Relaxed structures: Fm-3m LiBr(110) on Fd-3m MgSc2S4(110)

4 cells of LiBr(110) on 1 of MgSc2S4(110), with [1-10] along [1-10]; the film is strained by −2.3% and −2.3% in the plane and +1.6% along its normal. The learned potential PET-MAD placed the film on the substrate, for up to three pairs of terminations. DFT then relaxed up to 6 Å on each side of the interface, with the rest of the substrate held and the rest of the film rigid, and the same atoms of each slab alone.

The interface (40 Br, 40 Li, 10 Mg, 40 S and 20 Sc atoms), relaxed in r2SCAN+rVV10:
150
Lattice="7.5195 0 0 0 10.6342 0 0 0 51.84" pbc="T T F"
S 3.776 6.367 6.721
S 3.757 1.553 7.057
Sc 3.76 4.106 7.24
Mg 3.76 7.926 8.551
S 1.801 9.395 8.796
S 5.714 9.401 8.801
Sc 2.06 1.17 8.899
Sc 5.458 1.175 8.899
S 1.918 3.827 8.853
S 5.599 3.829 8.858
Mg -0.001 5.178 9.124
S 0.001 1.29 10.451
Sc 0 9.346 10.563
S 3.757 1.477 10.671
Sc 3.76 4.069 10.75
S 3.759 6.582 10.772
S 7.518 6.778 10.81
Mg 3.76 0 12.561
Mg 0 2.659 12.561
S 1.991 4.066 12.561
S 5.529 4.066 12.561
Sc 1.88 6.646 12.561
Sc 5.64 6.646 12.561
S 1.769 9.226 12.561
S 5.751 9.226 12.561
S 3.76 6.568 14.33
S 0 6.725 14.33
Sc 3.76 3.988 14.441
Sc 0 9.305 14.441
S 0 1.251 14.552
S 3.76 1.408 14.552
Sc 1.88 1.329 16.32
Sc 5.64 1.329 16.32
S 1.991 3.909 16.32
S 5.529 3.909 16.32
Mg 0 5.317 16.32
Mg 3.76 7.976 16.32
S 1.769 9.383 16.32
S 5.751 9.383 16.32
S 0 1.251 18.089
S 3.76 1.408 18.089
Sc 3.76 3.988 18.2
Sc 0 9.305 18.2
S 3.76 6.568 18.311
S 0 6.725 18.311
Mg 3.763 10.515 19.988
Mg 0.002 2.616 20.087
S 1.976 4.08 20.087
S 5.547 4.08 20.082
Sc 1.887 6.684 20.071
Sc 5.634 6.683 20.071
S 1.734 9.227 20.08
S 5.793 9.227 20.083
S 3.761 6.592 21.849
S 0.002 6.757 21.835
S 3.768 1.439 21.881
Sc 3.765 4.064 21.926
Sc 0.007 9.331 22.1
S 0.013 1.3 22.176
Mg 0.015 4.919 23.288
Sc 2.091 1.179 23.675
Sc 5.452 1.183 23.67
S 2.009 3.791 23.827
S 5.534 3.795 23.814
S 1.78 9.418 23.834
S 5.751 9.421 23.827
Mg 3.767 8.022 23.948
S 3.777 1.395 25.56
Sc 3.78 4.055 25.662
S 3.778 6.468 25.78
Br 5.691 3.828 27.545
Br 1.892 3.825 27.561
Li 2.167 6.821 27.579
Li 5.405 6.821 27.564
Br 1.905 9.314 27.619
Br 5.689 9.314 27.611
Li 2.146 1.149 27.713
Li 5.47 1.152 27.734
Br 0.035 6.54 29.374
Li 0.035 9.249 29.372
Li 3.8 9.25 29.393
Br 0.035 1.321 29.497
Br 3.797 1.306 29.629
Li 0.039 3.947 29.638
Li 3.797 3.94 29.569
Br 3.797 6.557 29.585
Li 1.875 1.238 31.502
Li 5.724 1.241 31.5
Br 1.913 3.942 31.485
Br 5.682 3.943 31.484
Li 1.88 6.628 31.459
Li 5.71 6.628 31.465
Br 1.908 9.245 31.48
Br 5.687 9.246 31.478
Br 0.038 1.277 33.425
Br 3.798 1.277 33.425
Li 0.038 3.936 33.425
Li 3.798 3.936 33.425
Br 0.038 6.594 33.425
Br 3.798 6.594 33.425
Li 0.038 9.253 33.425
Li 3.798 9.253 33.425
Li 1.918 1.277 35.381
Li 5.678 1.277 35.381
Br 1.918 3.936 35.381
Br 5.678 3.936 35.381
Li 1.918 6.594 35.381
Li 5.678 6.594 35.381
Br 1.918 9.253 35.381
Br 5.678 9.253 35.381
Br 0.038 1.277 37.336
Br 3.798 1.277 37.336
Li 0.038 3.936 37.336
Li 3.798 3.936 37.336
Br 0.038 6.594 37.336
Br 3.798 6.594 37.336
Li 0.038 9.253 37.336
Li 3.798 9.253 37.336
Li 1.918 1.277 39.291
Li 5.678 1.277 39.291
Br 1.918 3.936 39.291
Br 5.678 3.936 39.291
Li 1.918 6.594 39.291
Li 5.678 6.594 39.291
Br 1.918 9.253 39.291
Br 5.678 9.253 39.291
Li 0.039 3.942 41.146
Li 3.799 3.942 41.146
Li 0.039 9.259 41.146
Li 3.799 9.259 41.146
Br 0.039 1.28 41.233
Br 3.799 1.28 41.233
Br 0.039 6.597 41.233
Br 3.799 6.597 41.233
Br 1.921 3.94 43.124
Br 5.681 3.94 43.124
Br 1.921 9.257 43.124
Br 5.681 9.257 43.124
Li 1.93 1.282 43.352
Li 5.69 1.282 43.352
Li 1.93 6.599 43.352
Li 5.69 6.599 43.352
Li 0.041 3.929 44.795
Li 3.8 3.929 44.795
Li 0.041 9.246 44.795
Li 3.8 9.246 44.795
Br 0.046 1.266 45.17
Br 3.806 1.266 45.17
Br 0.046 6.583 45.17
Br 3.806 6.583 45.17

The strained slab of Fm-3m LiBr(110) alone (40 Br and 40 Li atoms), relaxed in r2SCAN+rVV10:
80
Lattice="7.5195 0 0 0 10.6342 0 0 0 30.72" pbc="T T F"
Br 1.917 3.937 6.544
Br 5.68 3.935 6.545
Br 1.921 9.254 6.547
Br 5.677 9.252 6.547
Li 1.918 1.283 6.928
Li 5.676 1.272 6.927
Li 1.92 6.6 6.927
Li 5.678 6.596 6.928
Li 0.041 3.938 8.371
Li 3.8 3.938 8.362
Li 0.04 9.256 8.369
Li 3.797 9.258 8.374
Br 0.038 1.278 8.594
Br 3.799 1.279 8.594
Br 0.04 6.594 8.596
Br 3.799 6.595 8.595
Br 1.922 3.937 10.493
Br 5.683 3.937 10.494
Br 1.919 9.254 10.492
Br 5.68 9.253 10.493
Li 1.923 1.278 10.576
Li 5.683 1.282 10.575
Li 1.92 6.593 10.576
Li 5.681 6.597 10.577
Br 0.041 1.279 12.431
Br 3.801 1.279 12.431
Li 0.041 3.938 12.431
Li 3.801 3.938 12.431
Br 0.041 6.596 12.431
Br 3.801 6.596 12.431
Li 0.041 9.255 12.431
Li 3.801 9.255 12.431
Li 1.921 1.279 14.386
Li 5.681 1.279 14.386
Br 1.921 3.938 14.386
Br 5.681 3.938 14.386
Li 1.921 6.596 14.386
Li 5.681 6.596 14.386
Br 1.921 9.255 14.386
Br 5.681 9.255 14.386
Br 0.041 1.279 16.341
Br 3.801 1.279 16.341
Li 0.041 3.938 16.341
Li 3.801 3.938 16.341
Br 0.041 6.596 16.341
Br 3.801 6.596 16.341
Li 0.041 9.255 16.341
Li 3.801 9.255 16.341
Li 1.921 1.279 18.297
Li 5.681 1.279 18.297
Br 1.921 3.938 18.297
Br 5.681 3.938 18.297
Li 1.921 6.596 18.297
Li 5.681 6.596 18.297
Br 1.921 9.255 18.297
Br 5.681 9.255 18.297
Br 0.042 1.281 20.239
Br 3.802 1.281 20.239
Li 0.042 3.944 20.152
Li 3.802 3.944 20.152
Br 0.042 6.598 20.239
Br 3.802 6.598 20.239
Li 0.042 9.261 20.152
Li 3.802 9.261 20.152
Br 1.924 3.941 22.129
Br 5.684 3.941 22.129
Br 1.924 9.258 22.129
Br 5.684 9.258 22.129
Li 1.933 1.284 22.358
Li 5.692 1.284 22.358
Li 1.933 6.601 22.358
Li 5.692 6.601 22.358
Li 0.044 3.931 23.801
Li 3.803 3.931 23.801
Li 0.044 9.248 23.801
Li 3.803 9.248 23.801
Br 0.049 1.267 24.176
Br 3.809 1.267 24.176
Br 0.049 6.584 24.176
Br 3.809 6.584 24.176
